Relaxed crystal structures

Ta2WO8 (Cm), relaxed in r2SCAN:
{"group": "Cm", "cell": {"a": 20.606, "b": 3.794, "c": 3.89, "beta": 90.23}, "sites": [["Ta", "2a", 0.185, 0, 0.04], ["Ta", "2a", 0.8182, 0, 0.9781], ["W", "2a", 0.0015, 0, 0.0755], ["O", "2a", 0.0016, 0.5, 0.0269], ["O", "2a", 0.0016, 0, 0.5259], ["O", "2a", 0.0931, 0, 0.0167], ["O", "2a", 0.9102, 0, 0.0114], ["O", "2a", 0.186, 0, 0.5186], ["O", "2a", 0.8175, 0, 0.5016], ["O", "2a", 0.2917, 0, 1.0083], ["O", "2a", 0.7117, 0, 0.0122]]}

ZrTa2O6(O2) (F222), relaxed in r2SCAN:
{"group": "F222", "cell": {"a": 5.422, "b": 5.572, "c": 18.668}, "sites": [["Zr", "4a", 0, 0, 0], ["Ta", "8h", 0.25, 0.25, 0.1446], ["O", "8h", 0.25, 0.25, 0.0325], ["O", "8g", 0, 0, 0.1182], ["O", "8g", 0, 0, 0.3648], ["O", "8j", 0.3884, 0.25, 0.25]]}

TiTa2O6(O2) (F222), relaxed in r2SCAN:
{"group": "F222", "cell": {"a": 5.364, "b": 5.505, "c": 17.945}, "sites": [["Ti", "4a", 0, 0, 0], ["Ta", "8h", 0.25, 0.25, 0.1399], ["O", "8h", 0.25, 0.25, 0.0232], ["O", "8g", 0, 0, 0.1113], ["O", "8g", 0, 0, 0.3689], ["O", "8j", 0.3898, 0.25, 0.25]]}

Ta2NbO8 (C2), relaxed in r2SCAN:
{"group": "C2", "cell": {"a": 13.04, "b": 11.511, "c": 3.899, "beta": 90.22}, "sites": [["Ta", "4c", 0.1486, 0, 0.0395], ["Nb", "4c", 0.1456, 0.3322, 0.0507], ["Ta", "4c", 0.1459, 0.668, 0.0347], ["O", "2a", 0, 0.0657, 0], ["O", "2a", 0, 0.9356, 0], ["O", "2a", 0, 0.3347, 0], ["O", "2a", 0, 0.6653, 0], ["O", "4c", 0.1451, 0.0008, 0.5097], ["O", "4c", 0.1477, 0.3368, 0.5097], ["O", "4c", 0.148, 0.6636, 0.5085], ["O", "4c", 0.3086, 0, 0.9989], ["O", "4c", 0.3134, 0.3319, 0.9963], ["O", "4c", 0.312, 0.669, 0.9953]]}

Ta2NbO8 (C2/m), relaxed in r2SCANh:
{"group": "C2/m", "cell": {"a": 12.998, "b": 11.492, "c": 3.892, "beta": 90.2}, "sites": [["Nb", "4i", 0.1487, 0, 0.0566], ["Ta", "8j", 0.146, 0.3323, 0.036], ["O", "4g", 0, 0.0641, 0], ["O", "4g", 0, 0.3336, 0], ["O", "4i", 0.1448, 0, 0.5102], ["O", "8j", 0.148, 0.3356, 0.5086], ["O", "4i", 0.3105, 0, 0.0001], ["O", "8j", 0.312, 0.332, 0.9953]]}

LiTa2NbO8 (Cmmm), relaxed in r2SCAN:
{"group": "Cmmm", "cell": {"a": 11.672, "b": 13.174, "c": 3.905}, "sites": [["Li", "4i", 0, 0.1946, 0], ["Ta", "8q", 0.1739, 0.1445, 0.5], ["Nb", "4j", 0, 0.3539, 0.5], ["O", "4h", 0.1798, 0, 0.5], ["O", "4h", 0.4363, 0, 0.5], ["O", "4i", 0, 0.3456, 0], ["O", "4j", 0, 0.1839, 0.5], ["O", "8p", 0.1565, 0.1474, 0], ["O", "8q", 0.1689, 0.3119, 0.5]]}

Ta2NbO8 (P-1), relaxed in r2SCAN:
{"group": "P-1", "cell": {"a": 6.701, "b": 10.595, "c": 3.785, "alpha": 89.16, "beta": 89.6, "gamma": 91.4}, "sites": [["Ta", "2i", 0.2549, 0.2578, 1.0177], ["Nb", "2i", 0.7221, 0.0756, 0.0276], ["Ta", "2i", 0.7625, 0.4342, 0.0032], ["O", "2i", 0.0343, 0.0641, -0.0538], ["O", "2i", 0.4306, 0.1118, 0], ["O", "2i", 0.0611, 0.399, 0.0022], ["O", "2i", 0.444, 0.3869, 0.0079], ["O", "2i", 0.7656, 0.252, 0.0112], ["O", "2i", 0.1995, 0.2356, 0.5117], ["O", "2i", 0.7254, 0.0514, 0.5078], ["O", "2i", 0.7333, 0.4531, 0.5025]]}
